Relaxed structures: P63/mmc C(0001) on R-3c In5Cl9(11-20)

23 cells of C(0001) on 1 of In5Cl9(11-20), with [25-70] along [1-10-1]; the film is strained by +3.1% and −1.1% in the plane and +0.3% along its normal. The learned potential PET-MAD placed the film on the substrate, for up to three pairs of terminations. DFT then relaxed up to 6 Å on each side of the interface, with the rest of the substrate held and the rest of the film rigid, and the same atoms of each slab alone.

The interface (184 C, 54 Cl and 30 In atoms), relaxed in r2SCAN+rVV10:
268
Lattice="9.1239 0 0 1.8938 13.4232 0 0 0 43.2" pbc="T T F"
Cl 6.343 7.798 6.525
Cl 10.128 12.407 6.517
Cl 2.751 3.371 6.739
In 5.721 1.194 7.103
In 8.969 5.5 7.121
In 3.73 9.991 7.239
Cl 8.61 2.388 7.612
Cl 6.029 4.358 7.597
Cl 9.594 9.021 7.629
Cl 3.003 6.843 7.687
Cl 6.93 11.144 7.656
Cl 4.393 13.306 7.68
In 1.665 1.948 8.613
In 3.861 4.772 8.615
In 7.17 8.718 8.569
In 9.381 11.438 8.568
Cl 6.709 0.052 9.736
Cl 4.069 2.308 9.671
Cl 1.452 4.427 9.673
Cl 7.94 6.678 9.73
Cl 5.056 9.034 9.819
Cl 2.362 11.102 9.812
Cl 8.277 10.073 10.562
In 1.863 7.806 10.738
In 5.533 12.326 10.704
Cl 0.92 1.192 10.826
In 7.317 3.349 10.773
Cl 4.599 5.54 10.825
Cl 5.445 1.199 12.69
Cl 9.188 5.513 12.69
In 2.754 3.356 12.849
In 6.438 7.821 12.824
In 10.089 12.314 12.824
Cl 3.701 10.067 12.919
Cl 9.586 9.033 13.711
Cl 6.94 11.102 13.711
Cl 2.13 0.072 13.847
Cl 3.379 6.639 13.847
Cl 8.621 2.285 13.894
Cl 6.012 4.427 13.894
In 6.19 1.983 14.868
In 8.443 4.729 14.868
In 2.575 8.695 14.868
In 4.828 11.44 14.868
Cl 5.006 8.997 15.843
Cl 2.397 11.138 15.843
Cl 7.639 6.784 15.89
Cl 8.888 13.351 15.89
Cl 4.077 2.322 16.025
Cl 1.431 4.39 16.025
Cl 7.316 3.356 16.817
In 0.929 1.11 16.912
In 4.58 5.602 16.912
In 8.263 10.067 16.888
Cl 1.83 7.911 17.047
Cl 5.573 12.224 17.047
Cl 6.427 7.889 18.923
In 3.702 10.081 18.906
Cl 10.114 12.252 18.932
In 9.139 5.66 19.034
In 5.502 1.057 19.058
Cl 2.757 3.367 19.127
Cl 8.659 2.372 19.886
Cl 5.989 4.354 19.871
Cl 3.08 6.765 19.976
Cl 4.34 13.383 19.969
Cl 9.584 9.023 20.063
Cl 6.955 11.131 20.073
In 1.657 2.014 21.093
In 3.863 4.708 21.087
In 7.17 8.663 21.128
In 9.363 11.487 21.137
Cl 8.054 6.588 22.048
Cl 6.616 0.13 22.079
Cl 4.09 2.295 22.061
Cl 1.461 4.415 22.093
Cl 5.018 9.085 22.203
Cl 2.404 11.043 22.192
In 7.297 3.425 22.511
In 2.14 7.939 22.651
In 5.241 12.248 22.682
Cl 8.276 10.059 22.989
Cl 0.849 1.024 23.106
Cl 4.734 5.658 23.094
C 6.875 0.073 26.203
C 1.607 0.275 26.223
C 0.209 0.659 26.227
C 4.07 0.859 26.201
C 2.672 1.242 26.213
C 6.535 1.439 26.202
C 5.138 1.825 26.198
C 8.996 2.025 26.221
C 7.599 2.409 26.21
C 2.335 2.608 26.207
C 0.938 2.992 26.21
C 4.798 3.192 26.206
C 3.4 3.575 26.207
C 7.258 3.776 26.211
C 5.86 4.162 26.219
C 9.723 4.358 26.202
C 8.325 4.743 26.205
C 3.062 4.942 26.219
C 1.665 5.325 26.204
C 5.522 5.528 26.23
C 4.125 5.911 26.231
C 7.986 6.11 26.201
C 6.588 6.493 26.212
C 1.325 6.692 26.203
C 9.051 7.078 26.195
C 3.788 7.277 26.217
C 2.389 7.662 26.203
C 6.251 7.859 26.202
C 4.854 8.244 26.201
C 8.711 8.444 26.195
C 7.314 8.829 26.198
C 2.049 9.03 26.195
C 9.775 9.413 26.197
C 4.514 9.611 26.194
C 3.116 9.996 26.191
C 6.975 10.194 26.203
C 5.579 10.58 26.197
C 9.436 10.78 26.202
C 8.039 11.163 26.206
C 2.777 11.362 26.198
C 10.503 11.745 26.202
C 5.238 11.947 26.204
C 3.84 12.333 26.208
C 7.702 12.53 26.203
C 6.304 12.916 26.204
C 10.166 13.112 26.213
C 1.591 0.317 29.601
C 5.45 0.515 29.599
C 4.052 0.9 29.6
C 7.912 1.1 29.6
C 6.515 1.484 29.6
C 1.251 1.683 29.602
C 8.977 2.067 29.602
C 3.714 2.266 29.601
C 2.317 2.65 29.602
C 6.176 2.85 29.6
C 4.779 3.235 29.602
C 8.639 3.434 29.601
C 7.241 3.818 29.601
C 1.978 4.017 29.602
C 9.704 4.401 29.601
C 4.441 4.601 29.603
C 3.043 4.985 29.603
C 6.902 5.184 29.601
C 5.505 5.57 29.602
C 9.365 5.767 29.599
C 7.968 6.152 29.599
C 2.703 6.351 29.6
C 1.306 6.736 29.599
C 5.166 6.936 29.6
C 3.768 7.32 29.6
C 7.629 7.519 29.598
C 6.231 7.903 29.598
C 10.091 8.102 29.597
C 8.694 8.487 29.597
C 3.429 8.686 29.597
C 2.032 9.07 29.596
C 5.892 9.27 29.596
C 4.494 9.654 29.596
C 8.355 9.853 29.597
C 6.957 10.237 29.597
C 1.694 10.437 29.596
C 9.42 10.822 29.597
C 4.156 11.021 29.596
C 2.758 11.406 29.597
C 6.619 11.603 29.597
C 5.221 11.988 29.597
C 9.081 12.188 29.598
C 7.683 12.572 29.598
C 2.419 12.772 29.599
C 10.146 13.156 29.6
C 4.882 13.354 29.599
C 6.911 0.105 32.956
C 1.647 0.305 32.957
C 0.25 0.689 32.956
C 4.11 0.889 32.957
C 2.712 1.272 32.956
C 6.572 1.472 32.957
C 5.175 1.856 32.956
C 9.035 2.056 32.957
C 7.638 2.44 32.956
C 2.374 2.64 32.957
C 0.976 3.023 32.956
C 4.836 3.223 32.957
C 3.439 3.607 32.956
C 7.298 3.807 32.957
C 5.901 4.191 32.956
C 0.637 4.39 32.957
C 8.364 4.774 32.956
C 3.1 4.974 32.957
C 1.702 5.358 32.956
C 5.562 5.558 32.957
C 4.165 5.941 32.956
C 8.025 6.141 32.957
C 6.627 6.525 32.956
C 1.363 6.725 32.957
C 9.09 7.109 32.956
C 3.826 7.308 32.957
C 2.428 7.692 32.956
C 6.288 7.892 32.957
C 4.891 8.276 32.956
C 8.751 8.476 32.957
C 7.353 8.859 32.956
C 2.089 9.059 32.957
C 9.816 9.443 32.956
C 4.552 9.643 32.957
C 3.154 10.027 32.956
C 7.014 10.227 32.957
C 5.617 10.61 32.956
C 9.477 10.81 32.957
C 8.079 11.194 32.956
C 2.815 11.394 32.957
C 10.542 11.778 32.956
C 5.278 11.977 32.957
C 3.88 12.361 32.956
C 7.74 12.561 32.957
C 6.343 12.945 32.956
C 10.203 13.145 32.957
C 1.596 0.38 36.478
C 5.456 0.581 36.478
C 4.059 0.964 36.478
C 7.918 1.164 36.478
C 6.521 1.548 36.478
C 1.257 1.748 36.478
C 8.984 2.131 36.478
C 3.72 2.332 36.478
C 2.322 2.715 36.478
C 6.182 2.915 36.478
C 4.785 3.298 36.478
C 8.644 3.499 36.478
C 7.247 3.882 36.478
C 1.983 4.082 36.478
C 9.71 4.466 36.478
C 4.446 4.666 36.478
C 3.048 5.049 36.478
C 6.908 5.25 36.478
C 5.511 5.633 36.478
C 9.37 5.833 36.478
C 7.973 6.216 36.478
C 2.709 6.417 36.478
C 1.312 6.8 36.478
C 5.172 7 36.478
C 3.775 7.384 36.478
C 7.634 7.584 36.478
C 6.237 7.967 36.478
C 10.097 8.168 36.478
C 8.699 8.551 36.478
C 3.435 8.751 36.478
C 2.038 9.135 36.478
C 5.898 9.335 36.478
C 4.5 9.718 36.478
C 8.36 9.918 36.478
C 6.963 10.302 36.478
C 1.699 10.502 36.478
C 9.425 10.885 36.478
C 4.161 11.086 36.478
C 2.764 11.469 36.478
C 6.624 11.669 36.478
C 5.227 12.053 36.478
C 9.086 12.253 36.478
C 7.689 12.636 36.478
C 2.425 12.837 36.478
C 10.152 13.22 36.478
C 4.887 13.42 36.478

The slab of R-3c In5Cl9(11-20) alone (54 Cl and 30 In atoms), relaxed in r2SCAN+rVV10:
84
Lattice="9.1239 0 0 1.8938 13.4232 0 0 0 30.24" pbc="T T F"
Cl 6.343 7.798 6.778
Cl 10.128 12.407 6.77
Cl 2.751 3.371 6.992
In 5.721 1.194 7.356
In 8.969 5.5 7.375
In 3.73 9.991 7.492
Cl 8.61 2.388 7.865
Cl 6.029 4.358 7.85
Cl 3.003 6.843 7.941
Cl 9.594 9.021 7.882
Cl 6.93 11.144 7.909
Cl 4.393 13.306 7.933
In 7.17 8.718 8.823
In 9.381 11.438 8.821
In 1.665 1.948 8.867
In 3.861 4.772 8.868
Cl 4.069 2.308 9.924
Cl 1.452 4.427 9.926
Cl 6.709 0.052 9.989
Cl 7.94 6.678 9.983
Cl 5.056 9.034 10.072
Cl 2.362 11.102 10.066
Cl 8.277 10.073 10.815
In 7.317 3.349 11.027
In 1.863 7.806 10.991
In 5.533 12.326 10.958
Cl 0.92 1.192 11.079
Cl 4.599 5.54 11.078
Cl 5.445 1.199 12.943
Cl 9.188 5.513 12.943
In 2.754 3.356 13.102
In 6.438 7.821 13.077
In 10.089 12.314 13.077
Cl 3.701 10.067 13.172
Cl 9.586 9.033 13.965
Cl 6.94 11.102 13.965
Cl 2.13 0.072 14.1
Cl 8.621 2.285 14.147
Cl 6.012 4.427 14.147
Cl 3.379 6.639 14.1
In 6.19 1.983 15.121
In 8.443 4.729 15.121
In 2.575 8.695 15.121
In 4.828 11.44 15.121
Cl 7.639 6.784 16.143
Cl 5.006 8.997 16.096
Cl 2.397 11.138 16.096
Cl 8.888 13.351 16.143
Cl 4.077 2.322 16.278
Cl 1.431 4.39 16.278
Cl 7.316 3.356 17.07
In 8.263 10.067 17.141
In 0.929 1.11 17.165
In 4.58 5.602 17.165
Cl 1.83 7.911 17.3
Cl 5.573 12.224 17.3
Cl 6.419 7.897 19.139
Cl 10.109 12.232 19.14
In 3.699 10.073 19.182
In 5.477 1.078 19.262
In 9.152 5.633 19.258
Cl 2.752 3.354 19.401
Cl 5.973 4.377 20.15
Cl 8.657 2.33 20.155
Cl 3.076 6.753 20.235
Cl 4.327 13.376 20.235
Cl 9.573 9.003 20.285
Cl 6.952 11.125 20.286
In 7.169 8.653 21.345
In 9.357 11.476 21.347
In 1.649 1.997 21.389
In 3.856 4.707 21.388
Cl 6.612 0.129 22.26
Cl 4.087 2.289 22.314
Cl 1.426 4.413 22.321
Cl 8.022 6.573 22.254
Cl 2.417 11.048 22.346
Cl 4.988 9.076 22.352
In 7.31 3.368 22.694
In 2.119 7.917 22.845
In 5.288 12.221 22.847
Cl 8.265 10.062 23.216
Cl 0.87 1.035 23.432
Cl 4.653 5.659 23.429

The strained slab of P63/mmc C(0001) alone (184 C atoms), relaxed in r2SCAN+rVV10:
184
Lattice="9.1239 0 0 1.8938 13.4232 0 0 0 24" pbc="T T F"
C 6.911 0.06 6.945
C 1.647 0.262 6.947
C 0.25 0.645 6.946
C 4.111 0.845 6.947
C 2.712 1.23 6.944
C 6.573 1.428 6.947
C 5.176 1.814 6.945
C 9.035 2.011 6.947
C 7.638 2.397 6.945
C 2.373 2.597 6.946
C 0.976 2.979 6.945
C 4.84 3.18 6.948
C 3.442 3.562 6.945
C 7.299 3.763 6.947
C 5.902 4.15 6.945
C 0.639 4.345 6.947
C 8.365 4.731 6.945
C 3.1 4.929 6.947
C 1.703 5.314 6.945
C 5.561 5.516 6.948
C 4.164 5.898 6.944
C 8.026 6.097 6.948
C 6.628 6.482 6.946
C 1.365 6.681 6.947
C 9.091 7.065 6.945
C 3.825 7.264 6.947
C 2.428 7.651 6.945
C 6.289 7.85 6.947
C 4.891 8.23 6.944
C 8.751 8.431 6.947
C 7.354 8.817 6.945
C 2.09 9.018 6.947
C 9.816 9.4 6.945
C 4.553 9.596 6.947
C 3.156 9.985 6.945
C 7.017 10.183 6.948
C 5.618 10.565 6.945
C 9.476 10.766 6.947
C 8.08 11.153 6.945
C 2.818 11.351 6.947
C 10.543 11.733 6.944
C 5.279 11.931 6.948
C 3.882 12.32 6.945
C 7.74 12.518 6.947
C 6.342 12.901 6.946
C 10.203 13.1 6.947
C 1.618 0.294 10.342
C 5.478 0.496 10.345
C 4.08 0.878 10.344
C 7.939 1.077 10.343
C 6.542 1.463 10.343
C 1.281 1.662 10.344
C 9.006 2.043 10.345
C 3.743 2.246 10.342
C 2.345 2.63 10.344
C 6.205 2.83 10.342
C 4.807 3.216 10.343
C 8.667 3.412 10.345
C 7.27 3.797 10.342
C 2.006 3.997 10.344
C 9.732 4.382 10.343
C 4.469 4.583 10.345
C 3.07 4.967 10.344
C 6.933 5.163 10.344
C 5.535 5.549 10.344
C 9.394 5.749 10.343
C 7.997 6.133 10.343
C 2.73 6.334 10.344
C 1.333 6.718 10.345
C 5.194 6.916 10.343
C 3.796 7.3 10.345
C 7.658 7.499 10.343
C 6.26 7.883 10.342
C 10.12 8.085 10.345
C 8.721 8.469 10.343
C 3.46 8.666 10.345
C 2.063 9.053 10.342
C 5.923 9.251 10.343
C 4.524 9.635 10.344
C 8.382 9.837 10.344
C 6.985 10.221 10.344
C 1.722 10.419 10.343
C 9.449 10.801 10.343
C 4.184 11.001 10.343
C 2.788 11.385 10.345
C 6.647 11.586 10.342
C 5.25 11.967 10.342
C 9.108 12.167 10.345
C 7.713 12.551 10.343
C 2.446 12.752 10.345
C 10.173 13.133 10.344
C 4.908 13.335 10.343
C 6.944 0.034 13.74
C 1.68 0.233 13.741
C 0.282 0.617 13.74
C 4.142 0.817 13.741
C 2.745 1.201 13.74
C 6.605 1.401 13.741
C 5.207 1.784 13.74
C 9.067 1.984 13.741
C 7.67 2.368 13.74
C 2.406 2.568 13.741
C 1.008 2.952 13.74
C 4.868 3.151 13.741
C 3.471 3.535 13.74
C 7.331 3.735 13.741
C 5.933 4.119 13.74
C 0.669 4.319 13.741
C 8.396 4.702 13.74
C 3.132 4.902 13.741
C 1.734 5.286 13.74
C 5.594 5.486 13.741
C 4.197 5.87 13.74
C 8.057 6.069 13.741
C 6.659 6.453 13.74
C 1.396 6.653 13.741
C 9.122 7.037 13.74
C 3.858 7.237 13.741
C 2.461 7.621 13.74
C 6.32 7.82 13.741
C 4.923 8.204 13.74
C 8.783 8.404 13.741
C 7.385 8.788 13.74
C 2.122 8.988 13.741
C 9.848 9.371 13.74
C 4.584 9.571 13.741
C 3.187 9.955 13.74
C 7.046 10.155 13.741
C 5.649 10.539 13.74
C 9.509 10.738 13.741
C 8.111 11.122 13.74
C 2.848 11.322 13.741
C 10.574 11.706 13.74
C 5.31 11.906 13.741
C 3.913 12.289 13.74
C 7.773 12.489 13.741
C 6.375 12.873 13.74
C 10.235 13.073 13.741
C 1.629 0.309 17.262
C 5.488 0.509 17.262
C 4.091 0.892 17.262
C 7.951 1.093 17.262
C 6.554 1.476 17.262
C 1.289 1.676 17.262
C 9.016 2.059 17.262
C 3.752 2.26 17.262
C 2.355 2.643 17.262
C 6.214 2.843 17.262
C 4.817 3.227 17.262
C 8.677 3.427 17.262
C 7.28 3.81 17.262
C 2.015 4.011 17.262
C 9.742 4.394 17.262
C 4.478 4.594 17.262
C 3.081 4.978 17.262
C 6.94 5.178 17.262
C 5.543 5.561 17.262
C 9.403 5.762 17.262
C 8.006 6.145 17.262
C 2.741 6.345 17.262
C 1.344 6.728 17.262
C 5.204 6.929 17.262
C 3.807 7.312 17.262
C 7.666 7.512 17.262
C 6.269 7.896 17.262
C 10.129 8.096 17.262
C 8.732 8.479 17.262
C 3.467 8.68 17.262
C 2.07 9.063 17.262
C 5.93 9.263 17.262
C 4.533 9.647 17.262
C 8.392 9.847 17.262
C 6.995 10.23 17.262
C 1.731 10.43 17.262
C 9.458 10.814 17.262
C 4.194 11.014 17.262
C 2.796 11.397 17.262
C 6.656 11.598 17.262
C 5.259 11.981 17.262
C 9.118 12.181 17.262
C 7.721 12.565 17.262
C 2.457 12.765 17.262
C 10.184 13.148 17.262
C 4.92 13.348 17.262
